Relaxed point defects in YAuTe2 (Cm)

Each is one defect in a periodic cell, named by the atoms that it adds and removes. Nearby atoms may have rearranged, and its site needn't be the most stable one. Unless it was free, the lattice is the bulk crystal's, which may come from another functional.

One interstitial H atom (Au12HTe24Y12, charge +1), loosely relaxed in r2SCAN+rVV10:
49
Lattice="4.6382 -6.402 7.0117 4.6382 6.402 7.0117 -11.3576 -6.402 6.9548" pbc="T T T"
H -1.761 -0.018 3.819
Te 0.623 -0.048 3.892
Au 3.019 -4.267 5.234
Au -5.111 -2.587 5.243
Au 3.086 0.016 5.239
Au 3.028 4.313 5.229
Y -11.325 -6.397 6.954
Te -0.859 -6.358 7.048
Y -3.269 -4.297 7.05
Te -0.946 -2.07 7.011
Y -3.383 0.011 7.108
Te -5.257 -6.383 7.941
Te 2.694 -4.258 7.92
Te -5.316 -2.146 7.895
Te 2.691 0.006 7.915
Te 2.698 4.283 7.913
Y -8.184 -6.402 9.15
Au -2.501 -6.445 9.247
Au 5.36 -4.317 9.212
Y -0.173 -4.168 9.229
Au -2.639 -2.182 9.21
Au 5.348 -0.062 9.219
Y -0.198 0.009 9.219
Au 5.358 4.195 9.207
Te -2.797 -8.566 10.902
Te -2.803 -4.297 10.903
Te 5.215 -2.18 10.923
Te -2.768 -0.027 10.906
Te 5.21 2.088 10.92
Te -6.789 -8.528 10.972
Te 1.128 -6.386 11.039
Te -6.792 -4.258 10.974
Te 1.287 -2.082 11.03
Te 1.293 2.109 11.028
Au -0.514 -3.727 12.27
Au -0.323 0.031 12.267
Te -4.296 -10.634 13.98
Y -6.69 -8.537 13.974
Te -4.301 -6.368 13.995
Y -6.693 -4.272 13.975
Te 3.687 -4.248 14.014
Te -4.299 -2.095 13.977
Y 1.368 -2.089 14.067
Te -0.682 -4.223 14.912
Y -3.583 -8.534 16.19
Y -3.586 -4.265 16.191
Au 2.007 -4.308 16.223
Y 4.473 -2.208 16.222
Te -2.139 -6.392 17.971

One interstitial H atom (Au12HTe24Y12, charge -1), loosely relaxed in r2SCAN+rVV10:
49
Lattice="4.6382 -6.402 7.0117 4.6382 6.402 7.0117 -11.3576 -6.402 6.9548" pbc="T T T"
Te 0.586 -0.015 3.913
Au 3.024 -4.243 5.242
Au -4.99 -2.119 5.216
Au 3.022 0.035 5.244
Au 2.793 4.274 5.32
Te -0.956 -6.374 7.009
Y -3.352 -4.275 6.999
Te -0.936 -2.103 6.991
Y -3.349 0.005 6.997
Te -5.301 -6.41 7.86
Te 2.727 -4.294 7.919
Te -5.304 -2.126 7.896
Te 2.725 0.022 7.921
Te 2.613 4.275 8.188
Au -2.682 -6.455 9.184
Y -8.225 -6.421 9.162
Y -0.195 -4.271 9.191
Au 5.321 -4.272 9.225
Au -2.642 -2.183 9.171
Y -0.194 0.004 9.192
Au 5.332 0 9.227
Au 5.316 4.271 9.184
Te -6.671 -4.456 10.846
Te -2.807 -8.573 10.905
Te -2.754 -4.298 10.88
Te -2.752 -0.044 10.881
Te 5.226 2.138 10.922
Te -6.806 -8.53 10.975
Te 1.198 -6.387 11.013
Te 1.226 -2.128 10.955
Te 5.162 -2.138 10.974
Te 1.202 2.136 11.011
Au -0.292 -4.274 12.206
Au -0.292 0.04 12.206
H -6.873 -2.138 12.865
Y -6.76 -4.147 13.867
Y -6.759 -0.112 13.851
Te -4.336 -10.662 14.018
Y -6.677 -8.532 13.959
Te -4.325 -6.399 14.026
Te 3.686 -4.235 14.021
Te -4.239 -2.123 14.003
Y 1.293 -2.135 13.961
Te -0.661 -4.25 14.873
Y -3.583 -4.25 16.176
Au 1.966 -4.309 16.197
Y 4.392 -2.133 16.237
Y -3.513 -8.541 16.357
Te -2.038 -6.214 17.852

One interstitial H atom (Au12HTe24Y12, atomic moments summing to 0.7 μB), loosely relaxed in r2SCAN+rVV10:
49
Lattice="4.6382 -6.402 7.0117 4.6382 6.402 7.0117 -11.3576 -6.402 6.9548" pbc="T T T"
Te 0.562 -0.051 3.908
Au 2.989 -4.25 5.231
Au -4.956 -1.994 5.208
Au 3.013 0.023 5.233
Au 2.989 4.297 5.231
Y -3.372 -4.254 6.931
Y 4.634 -2.142 7.014
Y 4.633 2.135 7.014
Te -0.991 -2.185 7.072
Y -3.347 0.004 7.133
Te -5.38 -6.399 7.808
Te 2.668 -4.263 7.913
Te -5.343 -2.171 7.897
Te 2.671 0.011 7.908
Te 2.669 4.286 7.912
Y -0.218 -8.328 9.207
Y -8.236 -6.404 9.18
Au -2.949 -6.391 9.187
Y -0.221 -4.479 9.195
Au 5.321 -4.339 9.211
Au 5.319 -0.068 9.214
Y -0.197 -0.006 9.182
Au 5.322 4.202 9.211
Au -2.679 -2.182 9.259
H -0.539 -6.414 9.58
Te -2.788 -8.482 10.947
Te 5.182 -2.186 10.911
Te -2.825 0.007 10.878
Te 5.182 2.085 10.911
Te -6.815 -8.535 10.967
Te -6.813 -4.264 10.968
Te -2.788 -4.299 10.95
Te 1.138 -2.167 10.984
Te 1.138 2.165 10.975
Te 1.442 -6.402 11.243
Au -0.309 -4.381 12.213
Au -0.368 0.016 12.153
Y 1.272 -2.145 13.947
Te 3.479 -0.008 13.868
Te -4.332 -10.638 13.985
Te -4.338 -6.369 13.988
Te -4.331 -2.099 13.986
Y -6.715 -0.004 13.961
Te 3.647 -4.226 14.09
Te -0.706 -4.231 14.903
Y -3.603 -8.542 16.187
Y -3.603 -4.271 16.186
Au 1.958 -4.209 16.277
Te -2.185 -6.399 17.981
